Relaxed structures: Fd-3m TiW(110) [bcc (110)] on F-43m ZnTe(110)

1 cell of TiW(110) on 1 of ZnTe(110), with [1-10] along [1-10]; the film is strained by −4.0% and −4.0% in the plane and +4.4% along its normal. The learned potential PET-MAD placed the film on the substrate, for up to three pairs of terminations. DFT then relaxed up to 6 Å on each side of the interface, with the rest of the substrate held and the rest of the film rigid, and the same atoms of each slab alone.

The interface (9 Te, 12 Ti, 12 W and 9 Zn atoms), relaxed in r2SCAN+rVV10:
42
Lattice="4.303 0 0 0 6.0853 0 0 0 44.8" pbc="T T F"
Te 2.148 4.4 6.684
Zn 4.298 5.62 7.412
Zn 2.15 3.059 8.945
Te 4.3 1.528 9.049
Te 2.152 4.547 11.153
Zn 0.001 6.075 11.196
Te 0 1.521 13.319
Zn 2.151 3.043 13.319
Zn 0 0 15.47
Te 2.151 4.564 15.47
Te 0 1.521 17.622
Zn 2.151 3.043 17.622
Te 2.146 4.579 19.763
Zn 4.297 6.084 19.767
Te 4.293 1.52 21.912
Zn 2.141 3.015 21.863
Te 2.131 4.447 24.134
Zn 4.285 0.51 24.317
Ti 4.281 4.548 26.236
Ti 2.129 0.126 26.36
W 2.129 3.021 26.499
W 4.28 1.591 26.651
W 2.128 4.596 28.746
W 4.279 0.005 28.785
Ti 2.128 1.543 28.837
Ti 4.279 3.106 28.824
Ti 2.128 0.009 31.106
W 4.279 1.552 31.121
W 2.128 3.08 31.126
Ti 4.279 4.617 31.117
W 4.28 0.043 33.457
Ti 2.129 1.567 33.459
Ti 4.279 3.068 33.459
W 2.126 4.592 33.459
Ti 2.128 0.04 35.753
W 4.278 1.565 35.794
W 2.127 3.069 35.794
Ti 4.28 4.593 35.752
W 4.28 0.037 37.942
W 2.126 4.592 37.947
Ti 2.126 1.542 38.145
Ti 4.278 3.091 38.146

The strained slab of Fd-3m TiW(110) [bcc (110)] alone (12 Ti and 12 W atoms), relaxed in r2SCAN+rVV10:
24
Lattice="4.303 0 0 0 6.0853 0 0 0 25.6" pbc="T T F"
Ti 2.129 0.073 6.869
Ti 4.28 4.588 6.869
W 4.28 1.591 7.123
W 2.129 3.07 7.124
W 4.281 0.038 9.29
Ti 2.129 1.57 9.322
Ti 4.28 3.092 9.322
W 2.129 4.624 9.29
Ti 2.129 0.025 11.598
W 4.281 1.563 11.635
W 2.129 3.099 11.635
Ti 4.281 4.637 11.597
W 4.282 0.057 13.964
Ti 2.13 1.581 13.966
Ti 4.281 3.082 13.966
W 2.128 4.606 13.965
Ti 2.129 0.054 16.26
W 4.279 1.579 16.301
W 2.128 3.083 16.301
Ti 4.282 4.606 16.259
W 4.282 0.051 18.449
W 2.128 4.606 18.454
Ti 2.128 1.556 18.652
Ti 4.28 3.105 18.652
